Relaxed surfaces of Ca3NiP2 (Pnma)

Miller indices refer to the conventional cell with roughly a = 11.1 Å, b = 4.1 Å, c = 11.5 Å. A slab's termination, or an adsorbate's site, needn't be the most stable one. Unless it was free, the lattice is the bulk crystal's, which may come from another functional.

A (211) slab (48 Ca, 16 Ni and 32 P atoms), relaxed in r2SCAN+rVV10:
96
Lattice="11.9865 0 0 -2.7727 13.4502 0 0 0 27.9044" pbc="T T F"
Ca 4.548 11.541 7.681
Ca 1.295 13.077 7.807
Ca 9.446 11.168 7.968
Ca 3.664 6.693 8.089
P 6.68 0.795 8.184
Ni 2.29 2.18 8.4
Ca 4.921 3.103 8.465
P 1.461 0.182 8.766
P 6.941 11.633 9.011
Ca -0.318 2.899 9.096
P 2.235 4.317 9.138
Ni 3.478 9.305 9.188
Ca 0.024 6.474 9.36
P 9.626 4.946 9.465
P -1.402 8.95 9.626
Ni 5.569 13.34 9.628
P 2.263 11.105 9.682
Ca 8.156 2.54 9.999
Ca 7.024 5.963 10.054
P 4.869 7.965 10.258
Ni 9.476 7.101 10.365
Ca 7.946 9.44 10.597
Ca 5.663 0.398 10.771
Ca -0.448 11.514 10.762
Ca 8.234 13.25 10.89
Ca 2.498 1.821 10.961
Ca 4.854 10.968 11.018
Ni 1.083 4.294 11.195
P 5.71 3.327 11.287
Ca 2.104 8.706 11.274
Ca 3.641 5.413 11.537
P 8.282 0.289 11.935
P -0.062 2.381 11.99
Ni 2.104 11.39 12.014
Ca 10.342 4.948 12.205
P 0.895 6.315 12.349
P 8.258 7.164 12.423
Ca -1.221 8.507 12.54
Ni 7.08 2.067 12.748
P 9.296 11.072 12.754
P 0.896 13.256 12.835
Ca 5.548 8.086 13.195
Ca 6.988 4.74 13.464
Ni 8.079 9.232 13.494
P 3.446 10.13 13.465
Ca 4.372 2.593 13.825
Ca 0.942 0.236 13.945
Ca 6.746 11.682 13.869
Ca 9.658 1.949 13.959
Ca 1.081 3.953 14.035
Ca 3.456 13.043 14.079
P 4.382 5.506 14.439
Ni -0.252 6.403 14.41
Ca 0.84 10.895 14.441
Ca 2.279 7.549 14.709
P 6.931 2.379 15.07
Ni 3.52 0.118 15.157
P 10.518 4.563 15.15
Ca 9.048 7.128 15.364
P -0.43 8.471 15.481
P 6.932 9.32 15.556
Ca 9.472 10.688 15.699
Ni 5.723 4.245 15.89
P 7.89 13.255 15.915
P 2.319 1.896 15.969
Ca 4.187 10.222 16.367
Ca 5.723 6.929 16.63
P 2.118 12.308 16.617
Ni 6.744 11.342 16.71
Ca 8.102 0.364 16.944
Ca 2.973 4.667 16.886
Ca -0.407 2.385 17.015
Ca 4.937 1.787 17.134
Ca 8.275 4.122 17.142
Ca -0.118 6.195 17.307
Ni -1.648 8.535 17.539
P 2.959 7.67 17.647
Ca 0.803 9.672 17.85
Ca -0.329 13.096 17.906
P 5.564 4.531 18.223
Ni 2.258 2.295 18.277
P 9.23 6.686 18.278
P -1.798 10.69 18.439
Ca 7.804 9.161 18.544
Ni 4.349 6.33 18.716
P 5.593 11.318 18.766
Ca 8.146 12.736 18.808
P 0.886 4.003 18.894
P 9.139 2.003 19.138
Ca 2.907 12.532 19.44
Ni 8.311 0.005 19.504
P 3.921 1.39 19.72
Ca 4.164 8.942 19.816
Ca 10.368 4.467 19.937
Ca 6.532 2.558 20.097
Ca 3.279 4.095 20.223
